Relaxed surfaces of InGaZnO4 (C2/m)

Miller indices refer to the conventional cell with roughly a = 17.4 Å, b = 3.3 Å, c = 5.7 Å, beta = 96.3°. A slab's termination, or an adsorbate's site, needn't be the most stable one. Unless it was free, the lattice is the bulk crystal's, which may come from another functional.

A (100) slab (4 Ga, 4 In, 16 O and 4 Zn atoms), relaxed in r2SCAN:
28
Lattice="3.2968 0 0 0 5.7448 0 0 0 29.79" pbc="T T F"
O 0 0.924 7.148
O 1.648 3.979 7.251
Zn 1.648 1.932 7.533
Ga 0 4.885 7.59
O 1.648 1.949 9.545
O 0 4.864 9.498
In 0 1.029 10.613
In 1.648 3.87 10.568
O 0 2.957 11.617
O 1.648 0.026 11.705
Zn 0 2.957 13.587
Ga 1.648 0.059 13.656
O 0 0.978 13.826
O 1.648 3.959 13.996
O 1.648 0.076 15.794
O 0 3.057 15.964
Ga 1.648 3.976 16.134
Zn 0 1.079 16.203
O 1.648 4.009 18.085
O 0 1.078 18.173
In 1.648 0.166 19.222
In 0 3.006 19.177
O 1.648 2.087 20.245
O 0 4.916 20.292
Ga 0 4.896 22.2
Zn 1.648 2.104 22.257
O 1.648 0.057 22.539
O 0 3.112 22.642
